Relaxed structures: Au2Pb with Ag on 3 of 16 Au sites and Bi on 1 of 8 Pb sites

The cell and atoms relaxed within their starting symmetry. The learned potential PET-MAD chose the sites of any additives.

The crystal (Ag3Au13BiPb7), relaxed in r2SCAN:
24
Lattice="5.6454 -0.0144 0.0066 -0.0202 8.0399 0.0106 0.0132 0.0151 11.4205" pbc="T T T"
Pb 2.895 1.003 1.449
Pb 0.069 3.031 1.421
Au 4.448 5.815 1.515
Au 1.629 6.248 1.502
Au 5.529 0.099 2.766
Au 2.677 3.923 2.805
Au 4.432 2.198 4.34
Pb 0.07 5.012 4.276
Pb 2.889 7.009 4.317
Au 1.617 1.795 4.367
Au 5.627 7.899 5.634
Au 2.78 4.105 5.673
Pb 5.611 3.017 7.139
Pb 2.789 1.008 7.163
Au 4.081 6.185 7.217
Ag 1.269 5.913 7.254
Au 0.095 0.152 8.471
Au 2.969 3.939 8.522
Au 1.156 2.256 10.028
Bi 5.533 5.026 9.98
Pb 2.717 7.017 9.998
Au 3.966 1.781 10.089
Ag 2.824 4.097 11.392
Ag 0 7.976 11.357
